Relaxed structures: I-42d SiO2(001) on Fm-3m YN(100)

1 cell of SiO2(001) on 2 of YN(100), with [100] along [001]; the film is strained by +0.0% and +0.0% in the plane and −0.1% along its normal. The learned potential PET-MAD placed the film on the substrate, for up to three pairs of terminations. DFT then relaxed up to 6 Å on each side of the interface, with the rest of the substrate held and the rest of the film rigid, and the same atoms of each slab alone.

The interface (20 N, 20 O, 10 Si and 20 Y atoms), relaxed in r2SCAN+rVV10:
70
Lattice="3.4554 3.4554 0 -3.4554 3.4554 0 0 0 53.76" pbc="T T F"
N -0.005 3.452 6.598
N 3.451 3.452 6.598
Y -1.728 5.181 6.56
Y 1.728 5.181 6.56
N 1.723 1.727 8.925
Y -3.452 3.456 8.942
Y 0.003 3.456 8.942
N 1.723 5.182 8.925
N 0 0 11.395
Y -1.728 1.728 11.395
Y 1.728 1.728 11.395
N 0 3.455 11.395
Y 0 0 13.838
N -1.728 1.728 13.838
N 1.728 1.728 13.838
Y 0 3.455 13.838
N 0 0 16.282
Y -1.728 1.728 16.282
Y 1.728 1.728 16.282
N 0 3.455 16.282
Y 0 0 18.725
N -1.728 1.728 18.725
N 1.728 1.728 18.725
Y 0 3.455 18.725
N 0 0 21.168
Y -1.728 1.728 21.168
Y 1.728 1.728 21.168
N 0 3.455 21.168
Y 0 0 23.611
N -1.728 1.728 23.611
N 1.728 1.728 23.611
Y 0 3.455 23.611
N 0.019 3.47 26.034
Y 1.712 5.18 26.019
Y 1.727 1.726 26.07
N 0 6.906 26.096
N 1.701 1.7 28.321
Y -0.012 0.018 28.485
Y -0.015 3.415 28.576
N -1.705 1.775 28.678
Si 1.442 5.096 30.411
O 0.567 3.812 30.619
O -2.879 3.008 30.774
O -0.69 1.674 31.347
Si 0.203 0.528 32.032
O -1.864 4.475 32.661
O 2.785 3.289 33.183
Si -1.326 5.434 33.835
O -0.17 4.747 34.717
O 0.865 2.336 34.773
Si 0.331 3.561 35.673
O -0.906 3.07 36.584
O 1.567 4.052 36.584
Si -1.397 1.833 37.495
O -0.161 1.342 38.407
O 0.822 5.779 38.407
Si -3.125 3.561 39.318
O 2.549 3.07 40.229
O -1.888 4.052 40.229
Si -1.397 5.288 41.141
O 0.831 2.364 42.043
O -0.214 4.793 42.106
Si 0.488 3.636 42.974
O 1.823 4.274 43.603
O -0.467 3.12 44.17
Si -1.018 1.738 44.782
O 0.162 0.86 45.459
O 1.324 5.516 45.903
Si 0.066 6.405 46.314
O 2.37 2.512 47.189

The strained slab of I-42d SiO2(001) alone (20 O and 10 Si atoms), relaxed in r2SCAN+rVV10:
30
Lattice="3.4554 3.4554 0 -3.4554 3.4554 0 0 0 30.72" pbc="T T F"
O 1.003 3.807 6.67
Si 1.46 5.001 7.474
O 0.573 6.266 7.869
O -0.616 1.663 8.305
Si 0.233 0.464 8.983
O -1.849 4.445 9.643
O 2.738 3.312 10.144
Si -1.341 5.44 10.804
O 0.847 2.343 11.737
O -0.176 4.766 11.688
Si 0.318 3.57 12.641
O -0.918 3.079 13.552
O 1.555 4.061 13.552
Si -1.409 1.842 14.463
O -0.172 1.351 15.374
O 0.809 5.788 15.374
Si -3.137 3.57 16.286
O 2.537 3.079 17.197
O -1.9 4.061 17.197
Si -1.409 5.298 18.108
O 0.819 2.373 19.011
O -0.226 4.802 19.074
Si 0.476 3.645 19.941
O 1.811 4.284 20.571
O -0.479 3.129 21.138
Si -1.03 1.747 21.749
O 0.15 0.869 22.427
O 1.312 5.525 22.87
Si 0.054 6.414 23.282
O 2.358 2.521 24.157
